Relaxed point defects in CaZnO2 (Pnma)

Each is one defect in a periodic cell, named by the atoms that it adds and removes. Nearby atoms may have rearranged, and its site needn't be the most stable one. Unless it was free, the lattice is the bulk crystal's, which may come from another functional.

One O vacancy (Ca24O47Zn24), loosely relaxed in r2SCAN:
95
Lattice="-5.5796 -9.5504 0 5.5796 -9.5504 0 -5.5796 0 10.7094" pbc="T T T"
O -1.436 -15.121 0.196
O -1.414 -11.938 0.196
O -1.402 -8.754 0.191
O 4.147 -8.755 0.197
O -1.414 -5.57 0.192
O -1.44 -2.389 0.198
Zn -2.077 -13.525 1.197
Zn -2.084 -10.345 1.162
Zn 3.545 -10.348 1.222
Zn -2.088 -7.16 1.156
Zn 3.543 -7.161 1.221
Zn -2.079 -3.988 1.197
Ca 0.699 -15.135 1.548
Ca 0.69 -11.946 1.517
Ca -4.875 -8.753 1.521
Ca 0.707 -8.755 1.492
Ca 0.69 -5.564 1.513
Ca -4.881 -11.926 1.551
O -3.409 -13.52 2.639
O 2.178 -10.351 2.623
O -3.381 -10.327 2.623
O -3.38 -7.182 2.619
O 2.178 -7.16 2.622
O -3.411 -3.993 2.64
O -0.603 -16.7 2.738
O -0.625 -13.527 2.723
O -6.181 -10.36 2.736
O -0.598 -10.35 2.724
O -0.598 -7.16 2.722
O -0.626 -3.987 2.722
Ca -2.09 -18.308 3.84
Ca -2.083 -15.12 3.848
Ca -2.117 -11.922 3.845
Ca -1.987 -8.755 3.768
Ca -2.12 -5.592 3.845
Ca -2.082 -2.392 3.845
Zn 0.748 -10.372 4.146
Zn 0.742 -7.146 4.149
Zn 0.697 -13.592 4.166
Zn -4.882 -13.483 4.163
Zn -4.824 -10.068 4.212
Zn -4.83 -7.448 4.216
O -4.296 -11.831 5.122
O -4.291 -5.688 5.123
O -4.257 -15.092 5.157
O 1.316 -11.977 5.159
O 1.308 -8.759 5.154
O -1.395 -13.53 5.562
O -7.072 -10.362 5.578
O -1.431 -10.341 5.565
O -7.065 -7.154 5.576
O -1.426 -7.172 5.565
O -1.397 -3.981 5.557
Zn -6.251 -11.92 6.498
Zn -0.68 -11.94 6.515
Zn -6.334 -8.76 6.494
Zn -0.699 -8.759 6.525
Zn -6.258 -5.593 6.505
Zn -0.686 -5.568 6.514
Ca -3.492 -16.713 6.882
Ca -3.47 -13.544 6.879
Ca -3.457 -10.393 6.919
Ca -3.457 -7.117 6.923
Ca -3.468 -3.968 6.879
Ca -3.491 -0.798 6.883
O -4.943 -8.756 7.86
O -4.961 -15.125 7.978
O -4.951 -11.95 7.969
O 0.615 -8.757 7.984
O -4.951 -5.558 7.97
O -4.959 -2.384 7.98
O -2.167 -15.12 8.087
O -7.745 -11.94 8.087
O -2.165 -11.943 8.092
O -7.746 -8.755 8.092
O -2.168 -8.757 8.087
O -2.164 -5.566 8.092
Ca -6.26 -13.523 9.187
Ca -6.257 -10.347 9.169
Ca -0.676 -10.349 9.198
Ca -6.256 -7.163 9.167
Ca -0.677 -7.161 9.193
Ca -6.26 -3.984 9.188
Zn -3.484 -15.117 9.529
Zn -9.058 -11.938 9.533
Zn -9.07 -8.757 9.523
Zn -3.453 -8.757 9.544
Zn -3.464 -11.946 9.559
Zn -3.464 -5.56 9.557
O -4.151 -16.713 10.511
O -4.161 -13.534 10.518
O -9.732 -10.345 10.516
O -4.18 -10.34 10.479
O -4.177 -7.17 10.476
O -4.159 -3.972 10.518

One Zn vacancy (Ca24O48Zn23, net moment 0.1 μB), relaxed in r2SCAN:
95
Lattice="-5.5796 -9.5504 0 0 -19.1008 0 11.1591 9.5504 10.7094" pbc="T T T"
O -1.439 -21.481 0.215
O -1.364 -18.305 0.242
O -1.439 -15.129 0.215
O -1.454 -11.956 0.198
O -1.457 -8.755 0.176
O -1.454 -5.553 0.198
Zn -2.343 -19.853 0.985
Zn -2.343 -16.757 0.985
Zn -2.15 -23.066 1.171
Zn -2.15 -13.544 1.171
Zn -2.11 -10.362 1.172
Zn -2.11 -7.147 1.172
Ca 0.684 -8.755 1.407
Ca 0.622 -18.305 1.525
Ca 0.631 -15.148 1.516
Ca 0.643 -11.976 1.531
Ca 0.643 -5.533 1.531
Ca 0.631 -2.361 1.516
O 2.172 -16.706 2.63
O 2.143 -13.534 2.643
O 2.143 -3.975 2.643
O 2.172 -0.803 2.63
O -0.652 -13.549 2.742
O -0.634 -10.346 2.69
O 2.167 -10.321 2.67
O -0.634 -7.163 2.69
O 2.167 -7.188 2.67
O -0.652 -3.961 2.742
O -0.603 -19.897 2.775
O -0.603 -16.713 2.775
Ca 3.46 -15.107 3.845
Ca 3.475 -11.914 3.821
Ca 3.518 -8.755 3.785
Ca 3.475 -5.595 3.821
Ca 3.46 -2.402 3.845
Ca 3.479 0.796 3.825
Zn 0.681 -10.362 4.144
Zn 0.681 -7.147 4.144
Zn 0.724 -19.891 4.183
Zn 0.724 -16.719 4.183
Zn 0.676 -13.541 4.187
Zn 0.676 -3.968 4.187
O 1.428 -18.305 5.13
O 1.362 -11.941 5.149
O 1.362 -5.568 5.149
O 1.368 -15.127 5.174
O 1.209 -8.755 5.224
O 1.368 -2.383 5.174
O 4.261 -16.689 5.506
O 4.261 -0.82 5.506
O 4.237 -13.525 5.567
O 4.18 -10.344 5.566
O 4.18 -7.165 5.566
O 4.237 -3.984 5.567
Zn 5.01 0.796 6.449
Zn 4.898 -15.127 6.543
Zn 4.893 -11.923 6.546
Zn 4.867 -8.755 6.526
Zn 4.893 -5.587 6.546
Zn 4.898 -2.382 6.543
Ca 2.132 -19.855 6.928
Ca 2.132 -16.755 6.928
Ca 2.119 -13.54 6.878
Ca 2.132 -10.37 6.883
Ca 2.132 -7.139 6.883
Ca 2.119 -3.969 6.878
O 3.643 -18.305 7.877
O 6.192 -8.755 7.894
O 6.211 -15.135 7.988
O 6.219 -11.95 7.99
O 6.219 -5.559 7.99
O 6.211 -2.374 7.988
O 6.237 0.796 8.011
O 3.419 -15.126 8.094
O 3.433 -11.941 8.081
O 3.395 -8.755 8.084
O 3.433 -5.568 8.081
O 3.419 -2.383 8.094
Ca 4.878 -16.733 9.212
Ca 4.906 -13.541 9.2
Ca 5.037 -10.326 9.211
Ca 5.037 -7.183 9.211
Ca 4.906 -3.968 9.2
Ca 4.878 -0.776 9.212
Zn 7.669 -11.94 9.542
Zn 7.669 -5.57 9.542
Zn 7.714 -2.369 9.54
Zn 7.714 3.96 9.54
Zn 7.764 0.796 9.59
O 7.013 -13.57 10.516
O 7.013 -3.939 10.516
O 7.022 -0.785 10.518
O 7.022 2.377 10.518
O 6.984 -10.492 10.645
O 6.984 -7.017 10.645
